Relaxed structures from a DFT study of Y in place of Hf at the 180° domain wall on (010) in polar orthorhombic (Pca21) HfO2

They can include metastable forms and reference structures, such as a clean host or a free molecule. Learned potentials proposed many of the starting structures, and made any amorphous part.

The defect with the wall at one place (Hf71O144Y, charge -1), relaxed in r2SCAN+rVV10:
216
Lattice="5.0433 5.2312 0 -5.0433 5.2312 0 -0.0006 0.0002 45.3435" pbc="T T T"
O -1.296 1.551 0.006
O 1.258 3.76 0.017
O -1.264 4.083 0.018
O 3.779 4.083 0.018
O -3.817 6.292 0.006
O 1.226 6.292 0.006
O -1.296 6.782 0.006
O 1.258 8.991 0.017
Hf 0.052 2.524 1.21
Hf -2.469 5.32 1.21
Hf 2.574 5.32 1.21
Hf 0.052 7.755 1.21
O 1.778 1.888 2.24
O -0.744 5.956 2.24
O 4.299 5.956 2.24
O 1.778 7.119 2.24
O -0.804 3.37 2.833
O -3.326 4.474 2.833
O 1.717 4.474 2.833
O -0.804 8.601 2.833
Hf -2.537 2.764 3.878
Hf 2.506 2.764 3.878
Hf -0.016 5.08 3.879
Hf -0.016 10.311 3.879
O -1.261 1.416 4.87
O -3.783 6.428 4.87
O 1.261 6.428 4.87
O -1.261 6.647 4.87
O 1.262 3.82 5.241
O -1.26 4.024 5.241
O 3.784 4.024 5.241
O 1.262 9.052 5.241
Hf 0 2.453 6.227
Hf -2.522 5.392 6.227
Hf 2.522 5.392 6.227
Hf 0 7.684 6.227
O 1.815 1.917 7.216
O -0.707 5.928 7.216
O 4.337 5.928 7.216
O 1.815 7.148 7.216
O -0.707 3.313 7.913
O -3.228 4.531 7.913
O 1.815 4.531 7.913
O -0.707 8.545 7.913
Hf -2.52 2.776 8.907
Hf 2.524 2.776 8.907
Hf 0.002 5.069 8.907
Hf 0.002 10.301 8.907
O -1.254 1.409 9.888
O -3.775 6.436 9.888
O 1.268 6.436 9.888
O -1.254 6.64 9.888
O 1.263 3.814 10.259
O -1.259 4.031 10.259
O 3.784 4.031 10.259
O 1.263 9.045 10.259
Hf -0.009 2.465 11.256
Hf -2.531 5.381 11.256
Hf 2.512 5.381 11.256
Hf -0.009 7.696 11.256
O 1.728 1.862 12.296
O -0.793 5.984 12.295
O 4.25 5.984 12.296
O 1.728 7.093 12.296
O -0.735 3.341 12.891
O -3.257 4.504 12.891
O 1.786 4.504 12.891
O -0.735 8.573 12.891
Hf -2.46 2.705 13.925
Hf 2.583 2.705 13.925
Hf 0.062 5.141 13.925
Hf 0.062 10.373 13.925
O -1.244 1.471 15.109
O 1.233 3.678 15.125
O -1.288 4.169 15.125
O 3.755 4.169 15.124
O -3.765 6.376 15.108
O 1.278 6.375 15.108
O -1.244 6.702 15.108
O 1.234 8.909 15.125
Hf -0.092 2.705 16.36
Hf -2.613 5.143 16.36
Hf 2.43 5.142 16.36
Hf -0.092 7.936 16.36
O -1.808 3.348 17.36
O -4.33 4.5 17.359
O 0.714 4.499 17.361
O -1.808 8.579 17.359
O 0.823 1.841 17.931
O -1.698 6.008 17.93
O 3.345 6.007 17.931
O 0.824 7.072 17.93
Hf 0.012 0.151 19.024
Hf 0.012 5.383 19.024
Hf -2.51 7.697 19.024
Hf 2.534 7.695 19.024
O 1.246 3.811 19.984
O -1.276 4.037 19.981
O 3.767 4.037 19.98
O 1.247 9.041 19.978
O -1.251 1.406 20.355
O -3.772 6.441 20.351
O 1.271 6.438 20.352
O -1.251 6.639 20.352
Hf -0.001 2.781 21.371
Hf -2.525 5.067 21.371
Hf 2.521 5.066 21.374
Hf -0.001 8.013 21.372
O -1.828 3.301 22.317
O 0.696 4.542 22.327
O -4.358 4.553 22.307
O -1.827 8.531 22.319
O 0.723 1.918 23.033
O -1.793 5.929 23.032
O 3.248 5.921 23.04
O 0.732 7.142 23.026
Hf 0.037 0.163 24.058
Hf 0.029 5.407 24.056
Hf -2.493 7.679 24.055
Hf 2.563 7.674 24.051
O 1.294 9.075 24.915
O 1.286 3.851 24.986
O -1.235 4 24.975
O 3.806 3.996 24.985
O -1.22 1.377 25.408
O -3.737 6.47 25.378
O 1.297 6.481 25.397
O -1.226 6.621 25.39
Hf 0.031 2.796 26.389
Hf -2.483 5.053 26.377
Hf 2.535 5.062 26.384
Hf 0.036 8.036 26.375
O -4.28 4.533 27.211
O 0.668 4.6 27.304
O -1.799 3.304 27.356
O -1.778 8.576 27.377
O 0.771 2.014 28.047
O -1.833 5.921 28.092
O 3.072 5.956 28.076
O 0.643 7.216 28.124
Y 0.008 0.138 29.047
Hf 0.021 5.408 29.065
Hf -2.497 7.677 29.092
Hf 2.528 7.679 29.086
O 1.26 3.875 30.019
O -1.241 4.004 30.038
O 3.747 3.928 30.118
O 1.312 9.023 30.129
O -1.296 1.417 30.5
O 1.257 6.446 30.455
O -3.724 6.543 30.533
O -1.232 6.58 30.459
Hf 0.016 2.786 31.393
Hf -2.513 5.061 31.403
Hf 2.528 5.059 31.404
Hf 0 8.002 31.413
O -1.81 3.325 32.432
O -4.356 4.549 32.416
O 0.701 4.541 32.407
O -1.823 8.54 32.45
O -1.843 5.916 33.143
O 3.191 5.911 33.148
O 0.685 7.16 33.144
O 0.657 1.945 33.162
Hf -0.016 0.172 34.087
Hf -0.01 5.398 34.086
Hf -2.54 7.673 34.097
Hf 2.518 7.678 34.087
O 1.258 3.843 35.089
O -1.26 4.008 35.092
O 3.782 4.008 35.096
O 1.261 9.07 35.084
O -1.286 1.397 35.494
O -3.808 6.447 35.499
O 1.236 6.449 35.491
O -1.283 6.624 35.491
Hf -0.009 2.781 36.425
Hf -2.531 5.062 36.425
Hf 2.512 5.065 36.425
Hf -0.008 8.013 36.422
O -1.83 3.313 37.443
O -4.35 4.528 37.443
O 0.692 4.529 37.444
O -1.831 8.543 37.443
O 0.666 1.926 38.152
O -1.855 5.917 38.151
O 3.189 5.917 38.152
O 0.667 7.157 38.15
Hf -0.03 0.162 39.106
Hf -0.031 5.394 39.107
Hf -2.552 7.681 39.106
Hf 2.491 7.68 39.107
O 1.241 3.822 40.12
O -1.28 4.021 40.12
O 3.763 4.021 40.12
O 1.241 9.053 40.12
O -1.301 1.418 40.492
O -3.823 6.424 40.492
O 1.22 6.425 40.492
O -1.301 6.65 40.491
Hf -0.014 2.764 41.454
Hf -2.535 5.079 41.455
Hf 2.508 5.079 41.455
Hf -0.014 7.995 41.455
O -1.729 3.384 42.538
O -4.251 4.458 42.538
O 0.793 4.458 42.538
O -1.729 8.615 42.538
O 0.695 1.885 43.116
O -1.827 5.958 43.116
O 3.217 5.958 43.116
O 0.695 7.116 43.116
Hf 2.416 2.523 44.12
Hf -0.106 5.32 44.12
Hf 4.938 5.32 44.12
Hf 2.416 7.755 44.12

The defect with the wall at one place (Hf71O144Y, charge -1), relaxed in r2SCAN+rVV10:
216
Lattice="5.0433 5.2312 0 -5.0433 5.2312 0 -0.0006 0.0002 45.3435" pbc="T T T"
Hf 0.044 2.527 1.224
Hf -2.477 5.32 1.224
Hf 2.567 5.32 1.225
Hf 0.045 7.758 1.224
O 1.76 1.883 2.224
O -0.762 5.965 2.226
O 4.282 5.964 2.224
O 1.76 7.114 2.225
O -0.873 3.393 2.792
O -3.394 4.455 2.793
O 1.65 4.454 2.793
O -0.871 8.623 2.793
Hf -2.581 2.767 3.888
Hf 2.464 2.765 3.887
Hf -0.058 5.08 3.888
Hf -0.058 10.312 3.888
O -1.293 1.422 4.843
O -3.812 6.425 4.845
O 1.23 6.425 4.846
O -1.292 6.652 4.848
O 1.206 3.823 5.216
O -1.317 4.025 5.216
O 3.727 4.022 5.215
O 1.206 9.056 5.22
Hf -0.045 2.45 6.236
Hf -2.566 5.397 6.238
Hf 2.479 5.395 6.236
Hf -0.045 7.681 6.236
O 1.781 1.932 7.183
O -0.742 5.92 7.191
O 4.313 5.909 7.171
O 1.783 7.161 7.181
O -0.778 3.321 7.89
O -3.294 4.541 7.904
O 1.747 4.533 7.896
O -0.769 8.545 7.897
Hf -2.608 2.788 8.915
Hf 2.447 2.784 8.919
Hf -0.075 5.055 8.92
Hf -0.083 10.299 8.922
O -1.339 1.388 9.779
O -3.851 6.466 9.85
O 1.19 6.462 9.84
O -1.331 6.611 9.849
O 3.691 3.993 10.242
O 1.18 3.84 10.254
O -1.342 3.981 10.262
O 1.175 9.084 10.272
Hf -0.081 2.428 11.239
Hf -2.582 5.4 11.25
Hf 2.438 5.41 11.241
Hf -0.076 7.667 11.252
O 4.235 5.93 12.076
O 1.732 1.887 12.242
O -0.716 5.863 12.17
O 1.751 7.158 12.22
O -3.12 4.505 12.939
O -0.817 8.449 12.91
O -0.69 3.248 12.988
O 1.787 4.541 12.956
Hf -0.065 5.055 13.928
Y -0.053 10.323 13.912
Hf -2.573 2.783 13.95
Hf 2.452 2.786 13.956
O 1.197 6.458 14.902
O -1.304 6.589 14.884
O 1.252 1.303 14.982
O -1.356 1.441 14.993
O 1.188 3.882 15.323
O -1.302 4.018 15.318
O 3.679 3.921 15.397
O 1.251 9.045 15.364
Hf -0.045 2.462 16.277
Hf -2.572 5.404 16.268
Hf 2.469 5.402 16.268
Hf -0.06 7.677 16.258
O 1.777 1.923 17.315
O -0.747 5.922 17.272
O 4.31 5.914 17.28
O 1.764 7.138 17.298
O -0.732 3.304 18.008
O 1.796 4.546 18.007
O -3.238 4.552 18.011
O -0.704 8.518 18.026
Hf -2.565 2.785 18.951
Hf 2.494 2.79 18.961
Hf -0.036 5.064 18.95
Hf -0.03 10.291 18.951
O -1.307 1.394 19.948
O -3.828 6.454 19.961
O 1.214 6.455 19.957
O -1.304 6.621 19.953
O 1.237 3.839 20.355
O -1.282 4.014 20.355
O 3.762 4.016 20.363
O 1.24 9.066 20.358
Hf -0.038 2.45 21.286
Hf -2.558 5.397 21.289
Hf 2.485 5.401 21.289
Hf -0.037 7.682 21.29
O 1.784 1.919 22.308
O -0.739 5.934 22.308
O 4.304 5.935 22.308
O 1.783 7.15 22.308
O -0.714 3.306 23.014
O -3.236 4.546 23.016
O 1.809 4.546 23.015
O -0.712 8.537 23.016
Hf -2.537 2.783 23.971
Hf 2.506 2.782 23.97
Hf -0.016 5.069 23.971
Hf -0.017 10.301 23.971
O -1.288 1.41 24.985
O -3.809 6.442 24.985
O 1.234 6.442 24.985
O -1.288 6.641 24.985
O 1.254 3.812 25.355
O -1.268 4.039 25.355
O 3.776 4.039 25.356
O 1.254 9.044 25.356
Hf -0.033 2.468 26.319
Hf -2.555 5.384 26.319
Hf 2.488 5.384 26.319
Hf -0.034 7.699 26.319
O 1.679 1.846 27.404
O -0.842 6.005 27.404
O 4.201 6.006 27.404
O 1.679 7.077 27.404
O -0.744 3.348 27.979
O -3.266 4.503 27.979
O 1.777 4.503 27.979
O -0.744 8.579 27.979
Hf -2.464 2.708 28.984
Hf 2.579 2.708 28.984
Hf 0.057 5.143 28.984
Hf 0.057 10.374 28.984
O -1.305 1.471 30.226
O 1.248 3.681 30.213
O -1.273 4.17 30.213
O 3.77 4.17 30.213
O -3.827 6.38 30.226
O 1.216 6.38 30.226
O -1.306 6.702 30.226
O 1.248 8.912 30.213
Hf -0.1 2.708 31.417
Hf -2.622 5.143 31.417
Hf 2.421 5.143 31.417
Hf -0.1 7.939 31.417
O -1.829 3.342 32.446
O 3.215 3.342 32.446
O 0.693 4.509 32.446
O 0.693 9.74 32.446
O 0.753 1.864 33.042
O -1.768 5.987 33.043
O 3.275 5.987 33.043
O 0.753 7.095 33.042
Hf -0.032 0.152 34.087
Hf -0.032 5.383 34.087
Hf -2.553 7.698 34.087
Hf 2.49 7.698 34.087
O 1.214 3.817 35.077
O -1.308 4.033 35.078
O 3.735 4.034 35.078
O 1.214 9.048 35.077
O -1.309 1.41 35.449
O -3.831 6.44 35.449
O 1.212 6.44 35.449
O -1.309 6.641 35.449
Hf -0.047 2.779 36.434
Hf -2.569 5.071 36.435
Hf 2.474 5.071 36.434
Hf -0.047 8.01 36.434
O -1.864 3.314 37.423
O 3.179 3.314 37.423
O 0.657 4.536 37.423
O 0.658 9.767 37.423
O 0.658 1.919 38.122
O -1.864 5.931 38.122
O 3.179 5.931 38.122
O 0.658 7.15 38.122
Hf -0.049 0.163 39.115
Hf -0.049 5.394 39.115
Hf -2.571 7.687 39.115
Hf 2.473 7.686 39.115
O 1.207 3.824 40.095
O -1.315 4.025 40.095
O 3.729 4.025 40.096
O 1.207 9.055 40.095
O -1.31 1.416 40.468
O -3.832 6.433 40.468
O 1.212 6.433 40.468
O -1.31 6.647 40.468
Hf -0.038 2.767 41.463
Hf -2.559 5.081 41.463
Hf 2.484 5.081 41.463
Hf -0.038 7.998 41.463
O -1.779 3.367 42.501
O -4.3 4.481 42.501
O 0.743 4.481 42.501
O -1.779 8.599 42.501
O 0.685 1.891 43.1
O -1.837 5.957 43.1
O 3.207 5.957 43.1
O 0.685 7.123 43.1
Hf 2.412 2.526 44.133
Hf -0.109 5.322 44.133
Hf 4.934 5.322 44.133
Hf 2.412 7.758 44.133
O -1.281 1.554 45.333
O 1.196 3.761 45.315
O -1.325 4.087 45.315
O 3.718 4.087 45.315
O -3.802 6.294 45.332
O 1.241 6.294 45.333
O -1.281 6.785 45.333
O 1.196 8.992 45.316

The defect with the wall at one place (Hf71O144Y, charge -1), relaxed in r2SCAN+rVV10:
216
Lattice="5.0433 5.2312 0 -5.0433 5.2312 0 -0.0006 0.0002 45.3435" pbc="T T T"
O -1.269 1.551 -0.003
O 1.255 3.763 -0.003
O -1.266 4.082 -0.001
O 3.777 4.082 -0.001
O -3.791 6.294 -0.003
O 1.252 6.294 -0.003
O -1.269 6.782 -0.003
O 1.255 8.994 -0.003
Hf 0.071 2.525 1.212
Hf -2.45 5.321 1.212
Hf 2.593 5.321 1.212
Hf 0.071 7.756 1.212
O 1.796 1.889 2.23
O -0.726 5.958 2.231
O 4.317 5.958 2.23
O 1.796 7.12 2.23
O -0.802 3.377 2.817
O -3.323 4.469 2.817
O 1.72 4.469 2.817
O -0.802 8.609 2.817
Hf -2.527 2.765 3.879
Hf 2.517 2.765 3.879
Hf -0.005 5.081 3.88
Hf -0.005 10.312 3.88
O -1.245 1.419 4.859
O -3.766 6.427 4.859
O 1.277 6.427 4.859
O -1.245 6.65 4.859
O 1.268 3.822 5.229
O -1.253 4.024 5.229
O 3.79 4.024 5.229
O 1.268 9.053 5.229
Hf 0.012 2.453 6.228
Hf -2.51 5.393 6.228
Hf 2.534 5.393 6.228
Hf 0.012 7.684 6.228
O 1.829 1.92 7.204
O -0.693 5.926 7.204
O 4.35 5.926 7.204
O 1.829 7.151 7.204
O -0.701 3.316 7.901
O -3.222 4.53 7.901
O 1.821 4.53 7.901
O -0.701 8.548 7.901
Hf -2.512 2.776 8.908
Hf 2.531 2.776 8.908
Hf 0.009 5.071 8.908
Hf 0.009 10.302 8.908
O -1.241 1.41 9.876
O -3.763 6.436 9.875
O 1.281 6.436 9.876
O -1.24 6.642 9.875
O 1.266 3.817 10.247
O -1.256 4.03 10.248
O 3.787 4.03 10.248
O 1.265 9.047 10.247
Hf -0.001 2.465 11.256
Hf -2.523 5.382 11.255
Hf 2.52 5.381 11.256
Hf -0.001 7.697 11.256
O 1.745 1.869 12.278
O -0.778 5.978 12.279
O 4.264 5.979 12.281
O 1.743 7.099 12.28
O -0.732 3.341 12.881
O -3.255 4.504 12.879
O 1.788 4.504 12.881
O -0.734 8.573 12.88
Hf -2.457 2.704 13.926
Hf 2.584 2.706 13.927
Hf 0.063 5.144 13.926
Hf 0.063 10.372 13.926
O -1.224 1.474 15.093
O 1.225 3.678 15.118
O -1.297 4.173 15.114
O 3.745 4.172 15.113
O -3.743 6.375 15.083
O 1.299 6.372 15.089
O -1.223 6.707 15.09
O 1.227 8.906 15.111
Hf -0.092 2.707 16.363
Hf -2.616 5.143 16.362
Hf 2.429 5.141 16.366
Hf -0.09 7.939 16.363
O -1.81 3.348 17.346
O -4.341 4.509 17.331
O -1.808 8.578 17.349
O 0.714 4.495 17.359
O 0.839 1.835 17.915
O -1.68 6.011 17.919
O 3.361 6.004 17.925
O 0.847 7.06 17.91
Hf 0.031 0.147 19.027
Hf 0.023 5.392 19.027
Hf -2.499 7.695 19.025
Hf 2.557 7.688 19.021
O 1.27 9.046 19.906
O 1.265 3.824 19.978
O -1.256 4.026 19.967
O 3.785 4.022 19.977
O -3.752 6.453 20.334
O -1.241 6.638 20.35
O -1.236 1.393 20.366
O 1.28 6.464 20.356
Hf 0.011 2.791 21.372
Hf -2.502 5.061 21.362
Hf 2.518 5.066 21.369
Hf 0.019 8.032 21.359
O -4.287 4.529 22.197
O -1.805 3.311 22.343
O 0.663 4.596 22.293
O -1.783 8.581 22.365
O 0.774 2.005 23.018
O 3.077 5.965 23.048
O -1.832 5.928 23.067
O 0.645 7.211 23.099
Y 0 0.138 24.029
Hf 0.013 5.407 24.047
Hf -2.504 7.678 24.074
Hf 2.521 7.682 24.068
O 1.251 3.872 25.002
O -1.25 4.006 25.021
O 3.739 3.93 25.102
O 1.303 9.022 25.111
O 1.25 6.445 25.435
O -1.24 6.582 25.439
O -1.303 1.419 25.48
O -3.731 6.542 25.513
Hf 0.008 2.785 26.377
Hf -2.521 5.061 26.387
Hf 2.521 5.06 26.388
Hf -0.007 8.002 26.397
O -1.816 3.325 27.415
O -4.362 4.55 27.397
O 0.695 4.542 27.389
O -1.829 8.54 27.433
O 0.655 1.945 28.143
O -1.845 5.917 28.125
O 3.189 5.912 28.13
O 0.683 7.16 28.126
Hf -0.017 0.173 29.072
Hf -0.012 5.399 29.07
Hf -2.542 7.673 29.081
Hf 2.516 7.678 29.07
O 1.256 3.844 30.069
O -1.262 4.008 30.073
O 3.78 4.008 30.077
O 1.259 9.071 30.065
O -1.286 1.396 30.477
O -3.808 6.449 30.482
O 1.236 6.452 30.474
O -1.283 6.623 30.474
Hf -0.011 2.783 31.408
Hf -2.532 5.061 31.407
Hf 2.51 5.064 31.408
Hf -0.01 8.014 31.405
O -1.841 3.307 32.418
O -4.361 4.535 32.418
O 0.681 4.537 32.418
O -1.842 8.537 32.417
O 0.665 1.931 33.139
O -1.855 5.913 33.138
O 3.189 5.913 33.139
O 0.667 7.162 33.137
Hf -0.018 0.169 34.092
Hf -0.019 5.401 34.092
Hf -2.541 7.675 34.092
Hf 2.502 7.674 34.093
O 1.25 3.838 35.081
O -1.272 4.006 35.08
O 3.771 4.006 35.08
O 1.25 9.069 35.081
O -1.287 1.394 35.484
O -3.809 6.45 35.484
O 1.235 6.45 35.484
O -1.287 6.626 35.483
Hf -0.015 2.781 36.426
Hf -2.536 5.062 36.426
Hf 2.507 5.062 36.426
Hf -0.015 8.012 36.426
O -1.837 3.311 37.432
O -4.359 4.533 37.432
O 0.685 4.533 37.432
O -1.837 8.542 37.432
O 0.669 1.925 38.142
O -1.852 5.919 38.141
O 3.191 5.918 38.142
O 0.669 7.157 38.142
Hf -0.027 0.163 39.109
Hf -0.027 5.394 39.109
Hf -2.548 7.681 39.109
Hf 2.495 7.681 39.109
O 1.241 3.823 40.108
O -1.281 4.021 40.108
O 3.762 4.021 40.108
O 1.241 9.054 40.108
O -1.291 1.417 40.481
O -3.813 6.428 40.481
O 1.23 6.428 40.481
O -1.291 6.648 40.481
Hf -0.009 2.765 41.456
Hf -2.53 5.079 41.456
Hf 2.513 5.079 41.456
Hf -0.008 7.996 41.456
O -1.734 3.377 42.521
O -4.255 4.467 42.521
O 0.788 4.467 42.521
O -1.733 8.608 42.521
O 0.709 1.888 43.108
O -1.813 5.955 43.108
O 3.23 5.955 43.108
O 0.709 7.12 43.108
Hf -0.087 0.09 44.123
Hf -0.087 5.321 44.124
Hf -2.61 7.755 44.123
Hf 2.434 7.755 44.123

The defect with the wall at one place (Hf71O144Y, charge -1), relaxed in r2SCAN+rVV10:
216
Lattice="5.0433 5.2312 0 -5.0433 5.2312 0 -0.0006 0.0002 45.3435" pbc="T T T"
O -1.265 1.547 -0.002
O 1.26 3.759 0.001
O -1.265 6.778 -0.002
O 1.26 8.991 0.001
Hf 0.081 2.515 1.211
Hf -2.445 5.313 1.209
Hf 2.598 5.313 1.209
Hf 0.081 7.746 1.211
O 1.805 1.878 2.228
O -0.715 5.942 2.225
O 4.328 5.942 2.225
O 1.805 7.109 2.228
O -0.791 3.364 2.816
O -3.311 4.457 2.816
O 1.732 4.457 2.816
O -0.791 8.595 2.816
Hf -2.516 2.753 3.878
Hf 2.527 2.753 3.878
Hf 0.005 5.068 3.876
Hf 0.005 10.299 3.876
O -1.233 1.403 4.853
O -3.754 6.415 4.853
O 1.289 6.415 4.853
O -1.233 6.634 4.853
O 1.28 3.811 5.227
O -1.241 4.007 5.227
O 3.802 4.007 5.226
O 1.28 9.042 5.227
Hf 0.027 2.435 6.223
Hf -2.495 5.38 6.223
Hf 2.548 5.38 6.223
Hf 0.027 7.667 6.222
O -0.668 5.904 7.192
O 4.375 5.904 7.192
O -3.19 7.142 7.192
O 1.853 7.142 7.193
O -0.68 3.296 7.902
O -3.2 4.517 7.902
O 1.842 4.517 7.902
O -0.68 8.527 7.901
Hf -2.5 2.764 8.905
Hf 2.543 2.764 8.905
Hf 0.021 5.047 8.904
Hf 0.022 10.278 8.904
O -1.227 1.378 9.851
O -3.749 6.431 9.851
O 1.295 6.431 9.851
O -1.227 6.609 9.85
O 1.281 3.819 10.252
O -1.24 3.99 10.252
O 3.803 3.99 10.251
O 1.28 9.05 10.251
Hf 0.028 2.427 11.239
Hf -2.494 5.38 11.239
Hf 2.549 5.38 11.239
Hf 0.028 7.658 11.238
O -0.664 5.899 12.201
O 4.378 5.9 12.201
O -3.185 7.139 12.2
O 1.856 7.137 12.202
O -0.669 3.29 12.913
O -3.191 4.512 12.908
O 1.852 4.513 12.911
O -0.673 8.523 12.909
Hf -2.487 2.752 13.922
Hf 2.555 2.756 13.921
Hf 0.034 5.049 13.921
Hf 0.032 10.278 13.919
O -1.213 1.385 14.882
O -3.736 6.416 14.867
O 1.311 6.411 14.878
O -1.209 6.621 14.876
O 1.283 9.024 15.241
O 1.286 3.798 15.253
O -1.234 4.006 15.253
O 3.808 4.008 15.251
Hf 0.027 2.442 16.27
Hf -2.497 5.365 16.259
Hf 2.544 5.355 16.273
Hf 0.024 7.676 16.272
O 1.783 1.856 17.261
O -0.754 5.952 17.291
O 4.286 5.958 17.294
O 1.769 7.072 17.281
O -3.24 4.465 17.85
O -0.696 3.318 17.893
O 1.805 4.48 17.897
O -0.724 8.545 17.88
Hf -2.426 2.673 18.932
Hf 0.089 5.129 18.943
Hf -2.455 7.907 18.95
Hf 0.097 10.336 18.93
O -3.681 6.352 19.998
O -1.188 1.467 20.141
O 3.76 4.148 20.116
O -1.29 4.167 20.113
O 1.336 6.362 20.08
O -1.192 6.714 20.143
O 1.25 8.875 20.071
O 1.241 3.661 20.152
Hf -0.124 2.761 21.412
Hf 2.454 5.147 21.358
Hf -2.586 5.179 21.358
Hf -0.074 7.995 21.393
O -4.293 4.544 22.216
O 0.695 4.605 22.346
O -1.793 3.434 22.422
O 3.294 3.445 22.449
O 0.875 1.948 22.91
O 3.207 6.123 22.918
O -1.738 6.046 22.984
O 0.728 7.186 23.051
Y -0.031 0.146 24.012
Hf -0.01 5.417 24.044
Hf -2.517 7.717 24.073
Hf 2.507 7.725 24.069
O 1.216 3.87 25.01
O -1.281 4.053 25.046
O 3.71 3.976 25.128
O 1.27 9.034 25.118
O 1.224 6.452 25.424
O -1.271 6.622 25.428
O -1.334 1.448 25.464
O -3.767 6.551 25.495
Hf -0.021 2.799 26.385
Hf -2.556 5.091 26.394
Hf 2.489 5.084 26.4
Hf -0.035 8.021 26.404
O -1.84 3.344 27.422
O 3.195 3.329 27.445
O -4.38 4.564 27.409
O 0.675 4.554 27.398
O 0.641 1.957 28.143
O -1.86 5.938 28.125
O 3.177 5.933 28.129
O 0.668 7.172 28.124
Hf -0.036 0.188 29.079
Hf -0.033 5.415 29.075
Hf -2.561 7.69 29.087
Hf 2.497 7.696 29.074
O 1.237 3.859 30.074
O -1.281 4.024 30.078
O 3.761 4.025 30.083
O 1.239 9.085 30.071
O -1.306 1.412 30.481
O -3.827 6.464 30.486
O 1.216 6.466 30.477
O -1.302 6.638 30.478
Hf -0.029 2.797 31.414
Hf -2.55 5.076 31.413
Hf 2.492 5.08 31.412
Hf -0.027 8.028 31.41
O -1.858 3.32 32.421
O 3.184 3.32 32.421
O -4.377 4.548 32.422
O 0.664 4.55 32.422
O 0.651 1.945 33.143
O -1.869 5.925 33.142
O 3.175 5.925 33.142
O 0.653 7.175 33.141
Hf -0.032 0.181 34.096
Hf -0.032 5.413 34.097
Hf -2.553 7.687 34.095
Hf 2.49 7.686 34.096
O 1.238 3.85 35.083
O -1.283 4.016 35.082
O 3.76 4.016 35.083
O 1.238 9.081 35.083
O -1.298 1.405 35.487
O -3.82 6.46 35.487
O 1.224 6.461 35.486
O -1.298 6.636 35.486
Hf -0.024 2.791 36.429
Hf -2.546 5.073 36.428
Hf 2.497 5.073 36.428
Hf -0.025 8.023 36.429
O -1.847 3.32 37.433
O 3.197 3.32 37.433
O -4.368 4.542 37.433
O 0.676 4.542 37.433
O 0.662 1.935 38.143
O -1.859 5.926 38.143
O 3.184 5.926 38.143
O 0.662 7.166 38.143
Hf -0.032 0.171 39.111
Hf -0.032 5.402 39.111
Hf -2.553 7.688 39.11
Hf 2.49 7.688 39.11
O 1.237 3.83 40.108
O -1.284 4.027 40.108
O 3.759 4.027 40.108
O 1.237 9.062 40.108
O -1.295 1.423 40.482
O -3.816 6.434 40.482
O 1.227 6.434 40.482
O -1.295 6.654 40.482
Hf -0.01 2.77 41.457
Hf -2.532 5.085 41.455
Hf 2.511 5.085 41.455
Hf -0.01 8.001 41.457
O -1.736 3.381 42.519
O -4.257 4.473 42.519
O 0.786 4.473 42.519
O -1.736 8.612 42.519
O 0.709 1.895 43.109
O -1.811 5.96 43.107
O 3.232 5.959 43.107
O 0.709 7.126 43.109
Hf -0.087 0.091 44.122
Hf -0.087 5.322 44.122
Hf -2.604 7.755 44.124
Hf 2.439 7.755 44.124
O -1.264 4.078 45.334
O 3.779 4.078 45.334
O -3.785 6.29 45.337
O 1.258 6.29 45.337
